Relaxed structures from a DFT study of O on P's site at the intrinsic stacking fault on (111) in GaP (F-43m)

They can include metastable forms, forms that only their symmetry keeps from distorting, and reference structures, such as a clean host or a free molecule. Many lattices were held, and may come from another functional. Learned potentials proposed many of the starting structures, and made any amorphous part.

A periodic cell with the fault and a point defect at one site (96 Ga, 1 O and 95 P atoms, charge +1), relaxed in r2SCAN:
192
Lattice="11.5961 -6.695 0 0 13.3901 0 0 0 25.2799" pbc="T T T"
Ga 9.66 -3.331 0
Ga 1.945 10.031 0
Ga 11.281 6.513 0.109
P 3.795 0.033 2.259
P 7.705 -0.005 2.344
P 11.58 -0.025 2.343
P 1.925 3.271 2.259
P 5.783 3.339 2.348
P 3.848 6.675 2.344
P 5.768 10.041 2.343
P 9.64 -3.351 2.355
P 9.648 3.327 2.355
P 7.705 6.692 2.355
P 11.584 6.688 2.387
P 1.918 10.025 2.355
Ga 11.578 -4.448 3.138
Ga 5.746 -1.104 3.087
Ga 9.638 -1.119 3.145
Ga 3.849 2.223 3.145
Ga 7.707 2.221 3.149
Ga 11.584 2.208 3.144
Ga 1.917 5.529 3.087
Ga 5.776 5.564 3.149
Ga 3.85 8.907 3.145
Ga 7.704 8.928 3.144
Ga 1.937 12.251 3.138
Ga 9.616 5.552 3.157
P 11.587 -4.47 5.499
P 5.764 -1.111 5.466
P 9.647 -1.12 5.505
P 3.853 2.225 5.503
P 7.718 2.224 5.51
P 11.585 2.218 5.505
P 1.92 5.548 5.466
P 5.785 5.573 5.51
P 9.652 5.573 5.513
P 3.853 8.915 5.505
P 7.713 8.925 5.505
P 1.922 12.27 5.499
Ga 7.702 -2.227 6.279
Ga 11.584 -2.237 6.292
Ga 1.924 1.111 6.297
Ga 5.784 1.108 6.295
Ga 9.651 1.109 6.303
Ga 3.851 4.456 6.295
Ga 7.715 4.454 6.303
Ga 11.589 4.452 6.293
Ga 1.922 7.785 6.279
Ga 5.785 7.804 6.303
Ga 9.65 7.811 6.293
Ga 3.854 11.151 6.292
P 7.716 -2.23 8.648
P 1.926 7.798 8.648
P 11.589 -2.235 8.656
P 1.925 1.113 8.659
P 5.789 1.111 8.659
P 9.657 1.112 8.666
P 3.856 4.46 8.659
P 7.724 4.46 8.665
P 11.59 4.459 8.657
P 5.791 7.808 8.666
P 9.657 7.809 8.657
P 3.859 11.155 8.656
Ga 9.652 -3.346 9.447
Ga 1.927 10.034 9.447
Ga 3.858 -0.004 9.456
Ga 7.722 -0.003 9.459
Ga 11.592 -0.004 9.458
Ga 1.925 3.345 9.456
Ga 5.789 3.343 9.455
Ga 9.659 3.345 9.459
Ga 3.858 6.691 9.459
Ga 7.725 6.693 9.459
Ga 11.59 6.692 9.455
Ga 5.792 10.042 9.458
P 11.595 -6.695 11.833
P 5.798 -3.345 11.837
P 9.662 -3.347 11.828
P 3.863 0 11.834
P 7.728 -0.002 11.837
P 1.93 3.347 11.834
P 5.795 3.347 11.834
P 9.663 3.349 11.836
P 0.002 6.695 11.837
P 3.861 6.696 11.837
P 7.731 6.696 11.836
P 1.932 10.042 11.828
Ga 9.665 -5.577 12.63
Ga 3.863 -2.232 12.63
Ga 7.734 -2.234 12.637
Ga 11.594 -2.232 12.63
Ga 1.931 1.116 12.629
Ga 5.796 1.115 12.632
Ga 9.663 1.115 12.628
Ga 3.863 4.463 12.632
Ga 7.728 4.463 12.631
Ga 1.932 7.817 12.637
Ga 5.797 7.812 12.628
Ga 0.002 11.159 12.63
P 9.672 -5.576 15.012
P 3.872 -2.227 15.012
P 7.746 -2.235 15.02
P 1.938 1.12 15.01
P 5.801 1.117 15.013
P 9.668 1.119 15.006
P 0.006 4.468 15.012
P 3.867 4.466 15.013
P 7.731 4.464 15.011
P 1.937 7.827 15.019
P 5.802 7.815 15.007
P 0.007 11.165 15.012
Ga 9.682 -3.351 15.819
Ga 5.807 -3.344 15.797
Ga 0.009 0.006 15.803
Ga 3.868 0.003 15.802
Ga 7.737 0.001 15.796
Ga 1.936 3.349 15.802
Ga 5.797 3.348 15.805
Ga 9.669 3.351 15.792
Ga 0.006 6.702 15.797
Ga 3.869 6.701 15.796
Ga 7.736 6.699 15.792
Ga 1.939 10.061 15.818
P 9.698 -3.356 18.2
P 5.81 -3.343 18.166
P 0.011 0.007 18.181
P 3.873 0.006 18.177
P 7.742 0.001 18.165
P 5.798 3.348 18.18
P 1.942 3.352 18.177
P 9.672 3.352 18.16
P 0.01 6.704 18.166
P 3.872 6.705 18.165
P 7.739 6.701 18.16
P 1.942 10.077 18.2
Ga 7.744 -4.459 18.95
Ga 7.742 2.235 18.943
Ga 5.806 5.587 18.943
Ga 9.669 5.583 18.941
Ga 0.01 8.937 18.949
Ga 1.942 -1.072 19.005
Ga 5.81 -1.113 18.951
Ga 9.677 -1.112 18.95
Ga 0.042 2.219 19.005
Ga 3.861 2.23 18.968
Ga 1.941 5.588 18.951
Ga 3.875 8.937 18.95
P 7.745 -4.456 21.321
P 5.803 -1.111 21.32
P 9.673 -1.111 21.32
P 7.752 2.237 21.313
P 1.939 5.581 21.32
P 5.814 5.595 21.313
P 9.665 5.58 21.313
P 0.013 8.936 21.321
P 3.874 8.933 21.32
P 1.945 -1.05 21.415
P 0.063 2.21 21.415
P 3.881 2.24 21.355
Ga 9.677 -5.583 22.086
Ga 3.869 -2.231 22.106
Ga 7.738 -2.223 22.101
Ga 5.825 1.126 22.093
Ga 9.677 1.119 22.104
Ga 0.002 4.466 22.106
Ga 3.888 4.482 22.093
Ga 7.734 4.465 22.1
Ga 1.943 7.812 22.101
Ga 5.808 7.821 22.104
Ga 0.003 11.172 22.086
Ga 2.017 1.165 22.339
O 2.233 1.289 24.353
P 7.719 -2.236 24.47
P 3.806 -2.143 24.466
P 5.772 1.134 24.455
P 9.663 1.072 24.472
P 0.047 4.368 24.466
P 3.869 4.431 24.455
P 11.594 4.421 24.461
P 7.734 4.465 24.471
P 1.923 7.804 24.47
P 5.76 7.832 24.472
P 9.626 7.83 24.461
Ga 3.723 0.165 25.144
Ga 2.004 3.142 25.144
Ga 5.757 -3.302 25.266
Ga 7.699 -0.01 25.265
Ga 9.636 3.303 25.277
Ga 5.807 3.352 25.262
Ga 0.019 6.637 25.266
Ga 3.84 6.672 25.265
Ga 7.679 6.693 25.277

A periodic cell with the fault and a point defect at one site (96 Ga, 1 O and 95 P atoms, charge +1), relaxed in r2SCAN:
192
Lattice="11.5961 -6.695 0 0 13.3901 0 0 0 25.2799" pbc="T T T"
P 9.659 -3.344 2.35
P 0.048 0.031 2.295
P 3.812 0.031 2.295
P 7.721 0.01 2.345
P 11.59 -0.009 2.345
P 1.93 3.291 2.295
P 5.798 3.351 2.35
P 9.672 3.352 2.345
P 3.867 6.686 2.345
P 7.736 6.705 2.345
P 1.931 10.042 2.35
P 5.785 10.047 2.345
Ga 7.725 -4.454 3.142
Ga 11.59 -4.459 3.148
Ga 5.776 -1.102 3.097
Ga 9.653 -1.115 3.142
Ga 3.867 2.236 3.147
Ga 7.732 2.241 3.142
Ga 1.931 5.558 3.097
Ga 5.804 5.58 3.142
Ga 9.682 5.593 3.097
Ga 0.003 8.922 3.142
Ga 3.859 8.922 3.142
Ga 1.93 12.271 3.148
P 7.725 -4.459 5.503
P 1.931 -1.114 5.505
P 5.779 -1.104 5.473
P 9.658 -1.113 5.503
P -0.001 2.233 5.506
P 3.863 2.233 5.505
P 7.733 2.236 5.503
P 1.931 5.56 5.473
P 5.801 5.582 5.503
P 9.68 5.591 5.473
P -0.001 8.923 5.503
P 3.863 8.923 5.504
Ga 9.66 -5.577 6.292
Ga 3.864 -2.232 6.292
Ga 7.717 -2.223 6.281
Ga 11.593 -2.229 6.292
Ga 1.931 1.117 6.299
Ga 5.799 1.119 6.292
Ga 9.662 1.117 6.3
Ga 3.866 4.466 6.292
Ga 7.742 4.472 6.281
Ga 11.595 4.463 6.292
Ga 1.931 7.797 6.281
Ga 5.797 7.812 6.3
P 7.723 -2.227 8.65
P 7.736 4.468 8.65
P 1.932 7.804 8.65
P 9.662 -5.579 8.657
P 3.865 -2.231 8.657
P 1.932 1.117 8.662
P 5.798 1.116 8.657
P 9.662 1.117 8.664
P 0 4.465 8.657
P 3.864 4.465 8.657
P 11.594 4.464 8.657
P 5.797 7.812 8.664
Ga 9.659 -3.344 9.447
Ga 5.801 3.351 9.447
Ga 1.932 10.04 9.447
Ga 11.595 -6.694 9.456
Ga 5.797 -3.345 9.457
Ga 3.865 0.001 9.455
Ga 7.729 0.001 9.457
Ga 1.932 3.349 9.456
Ga 9.663 3.35 9.457
Ga 0 6.696 9.458
Ga 3.864 6.696 9.457
Ga 7.731 6.696 9.457
P 11.595 -6.694 11.834
P 5.798 -3.345 11.837
P 9.662 -3.346 11.828
P 3.865 0.001 11.834
P 7.729 -0.001 11.836
P 1.931 3.349 11.834
P 5.797 3.349 11.828
P 9.661 3.35 11.836
P 0.001 6.696 11.837
P 3.862 6.696 11.836
P 7.731 6.694 11.836
P 1.932 10.044 11.828
Ga 9.663 -5.577 12.63
Ga 3.863 -2.231 12.63
Ga 7.733 -2.233 12.635
Ga 11.594 -2.232 12.63
Ga 1.931 1.117 12.628
Ga 5.796 1.118 12.63
Ga 9.662 1.117 12.628
Ga 3.865 4.463 12.63
Ga 7.726 4.462 12.635
Ga 1.931 7.817 12.635
Ga 5.797 7.812 12.628
Ga 0 11.159 12.63
P 9.664 -5.579 15.013
P 3.865 -2.229 15.013
P 7.739 -2.235 15.018
P 1.931 1.117 15.01
P 5.796 1.116 15.013
P 9.662 1.117 15.007
P 0 4.465 15.013
P 3.863 4.464 15.013
P 7.72 4.46 15.018
P 11.595 4.467 15.013
P 1.932 7.823 15.018
P 5.797 7.812 15.007
Ga 9.673 -3.352 15.815
Ga 5.799 -3.346 15.796
Ga 0.001 0.003 15.801
Ga 3.862 0.003 15.8
Ga 7.731 0 15.797
Ga 1.932 3.347 15.8
Ga 5.786 3.343 15.815
Ga 9.66 3.349 15.796
Ga 0 6.699 15.797
Ga 3.864 6.699 15.796
Ga 7.728 6.695 15.797
Ga 1.932 10.057 15.815
P 11.594 -6.693 18.177
P 9.681 -3.357 18.196
P 5.8 -3.346 18.166
P 3.863 0.002 18.177
P 7.732 -0.001 18.166
P 1.93 3.35 18.177
P 5.776 3.338 18.196
P 9.658 3.349 18.166
P -0.001 6.701 18.166
P 3.862 6.701 18.166
P 7.726 6.694 18.166
P 1.93 10.067 18.196
Ga 7.731 -4.465 18.952
Ga 1.93 -1.081 18.989
Ga 5.8 -1.116 18.951
Ga 9.666 -1.114 18.953
Ga 0.026 2.218 18.988
Ga 3.835 2.217 18.988
Ga 7.726 2.23 18.952
Ga 11.592 2.238 18.953
Ga 1.931 5.586 18.951
Ga 5.792 5.581 18.952
Ga 9.657 5.579 18.951
Ga 3.865 8.933 18.952
P 7.727 -4.462 21.323
P 5.795 -1.113 21.32
P 9.661 -1.113 21.323
P 7.729 2.233 21.323
P 11.593 2.233 21.323
P 1.93 5.581 21.32
P 5.796 5.582 21.323
P 9.661 5.582 21.32
P 3.864 8.929 21.323
P 1.93 -1.079 21.396
P 0.026 2.217 21.395
P 3.833 2.217 21.396
Ga 7.728 -2.229 22.104
Ga 11.591 -2.224 22.104
Ga 5.801 1.118 22.104
Ga 9.661 1.118 22.112
Ga 3.865 4.471 22.104
Ga 7.729 4.466 22.104
Ga 11.59 4.461 22.104
Ga 1.93 7.813 22.104
Ga 5.795 7.813 22.112
Ga 9.655 7.813 22.104
Ga 3.866 11.156 22.104
Ga 1.929 1.119 22.306
P 9.731 -5.563 24.466
P 3.814 -2.176 24.466
P 7.718 -2.224 24.471
O 1.929 1.119 24.477
P 5.724 1.133 24.466
P 9.66 1.118 24.478
P 0.02 4.397 24.467
P 3.839 4.397 24.466
P 7.738 4.471 24.471
P 1.93 7.801 24.471
P 5.795 7.813 24.478
P 0.045 11.215 24.466
Ga 0.147 0.089 25.203
Ga 3.712 0.089 25.203
Ga 1.929 3.176 25.203
Ga 5.773 -3.318 25.269
Ga 9.65 -3.34 25.268
Ga 7.693 0.008 25.269
Ga 5.805 3.356 25.268
Ga 9.683 3.377 25.269
Ga 0.01 6.664 25.269
Ga 3.85 6.664 25.269
Ga 7.763 6.703 25.269
Ga 1.93 10.032 25.268
